Relaxed crystal structures

Pb3Zn3(TeO6)(PO4)2 (P321), relaxed in r2SCAN+rVV10:
{"group": "P321", "cell": {"a": 8.348, "c": 5.18}, "sites": [["Pb", "3e", 0.4097, 0, 0], ["Zn", "3f", 0.7521, 0, 0.5], ["P", "2d", "1/3", "2/3", 0.5482], ["Te", "1a", 0, 0, 0], ["O", "2d", "1/3", "2/3", 0.2541], ["O", "6g", 0.0919, 0.2177, 0.2117], ["O", "6g", 0.2008, 0.7281, 0.6635]]}

Pb3Mg3(TeO6)(PO4)2 (P321), relaxed in r2SCAN+rVV10:
{"group": "P321", "cell": {"a": 8.376, "c": 5.201}, "sites": [["Pb", "3e", 0.4058, 0, 0], ["Mg", "3f", 0.7506, 0, 0.5], ["P", "2d", "1/3", "2/3", 0.5481], ["Te", "1a", 0, 0, 0], ["O", "2d", "1/3", "2/3", 0.2541], ["O", "6g", 0.0869, 0.2138, 0.2154], ["O", "6g", 0.1945, 0.7196, 0.6595]]}

Pb3ScAl3O6(PO4)2 (P321), relaxed in r2SCAN+rVV10:
{"group": "P321", "cell": {"a": 8.226, "c": 5.126}, "sites": [["Pb", "3e", 0.3954, 0, 0], ["Al", "3f", 0.7459, 0, 0.5], ["P", "2d", "1/3", "2/3", 0.5236], ["Sc", "1a", 0, 0, 0], ["O", "2d", "1/3", "2/3", 0.2301], ["O", "6g", 0.1064, 0.2324, 0.2446], ["O", "6g", 0.1739, 0.6935, 0.6418]]}

Pb3Al3SbSi2O14 (P321), relaxed in r2SCAN+rVV10:
{"group": "P321", "cell": {"a": 8.268, "c": 5.006}, "sites": [["Pb", "3e", 0.4229, 0, 0], ["Al", "3f", 0.7437, 0, 0.5], ["Si", "2d", "1/3", "2/3", 0.5212], ["Sb", "1a", 0, 0, 0], ["O", "2d", "1/3", "2/3", 0.201], ["O", "6g", 0.101, 0.2208, 0.2349], ["O", "6g", 0.1712, 0.7031, 0.6473]]}

Pb3Mg3HfO6(SO4)2 (P321), relaxed in r2SCAN+rVV10:
{"group": "P321", "cell": {"a": 8.371, "c": 5.385}, "sites": [["Pb", "3e", 0.3943, 0, 0], ["Mg", "3f", 0.7702, 0, 0.5], ["S", "2d", "1/3", "2/3", 0.5375], ["Hf", "1a", 0, 0, 0], ["O", "2d", "1/3", "2/3", 0.2656], ["O", "6g", 0.0682, 0.2206, 0.2369], ["O", "6g", 0.1841, 0.6954, 0.6389]]}

CsPb3(B3O6)(SO4)2 (P3m1), relaxed in r2SCAN+rVV10:
{"group": "P3m1", "cell": {"a": 8.485, "c": 5.653}, "sites": [["Pb", "3d", 0.5006, 0.4994, 0], ["B", "3d", 0.0951, 0.9049, 0.0905], ["S", "1b", "1/3", "2/3", 0.488], ["S", "1c", "2/3", "1/3", 0.567], ["Cs", "1a", 0, 0, 0.6029], ["O", "3d", 0.1791, 0.8209, 0.0131], ["O", "3d", 0.9062, 0.0938, 0.1207], ["O", "3d", 0.4294, 0.5706, 0.4068], ["O", "1b", "1/3", "2/3", 0.7529], ["O", "3d", 0.762, 0.238, 0.6579], ["O", "1c", "2/3", "1/3", 0.3027]]}

KPb3(B3O6)(SO4)2 (P3), relaxed in r2SCAN+rVV10:
{"group": "P3", "cell": {"a": 8.634, "c": 5.199}, "sites": [["Pb", "3d", 0.5136, -0.0053, 0], ["B", "3d", 0.108, 0.9226, 0.1341], ["S", "1b", "1/3", "2/3", 0.5378], ["S", "1c", "2/3", "1/3", 0.5702], ["K", "1a", 0, 0, 0.6458], ["O", "3d", 0.1953, 0.8534, 0.0225], ["O", "3d", 0.8937, 0.077, 0.18], ["O", "3d", 0.4077, 0.5532, 0.4549], ["O", "1b", "1/3", "2/3", 0.8276], ["O", "3d", 0.774, 0.254, 0.6683], ["O", "1c", "2/3", "1/3", 0.2833]]}

Pb3Zn3WO6(PO4)2 (P321), relaxed in r2SCAN+rVV10:
{"group": "P321", "cell": {"a": 8.36, "c": 5.141}, "sites": [["Pb", "3e", 0.4077, 0, 0], ["Zn", "3f", 0.7498, 0, 0.5], ["P", "2d", "1/3", "2/3", 0.5528], ["W", "1a", 0, 0, 0], ["O", "2d", "1/3", "2/3", 0.2567], ["O", "6g", 0.0889, 0.2156, 0.2147], ["O", "6g", 0.196, 0.7214, 0.6697]]}

Pb3Be3(TeO6)(PO4)2 (P321), relaxed in r2SCAN+rVV10:
{"group": "P321", "cell": {"a": 8.065, "c": 4.78}, "sites": [["Pb", "3e", 0.4133, 0, 0], ["Be", "3f", 0.7406, 0, 0.5], ["P", "2d", "1/3", "2/3", 0.5154], ["Te", "1a", 0, 0, 0], ["O", "2d", "1/3", "2/3", 0.1973], ["O", "6g", 0.1163, 0.2236, 0.2357], ["O", "6g", 0.1762, 0.7049, 0.6313]]}
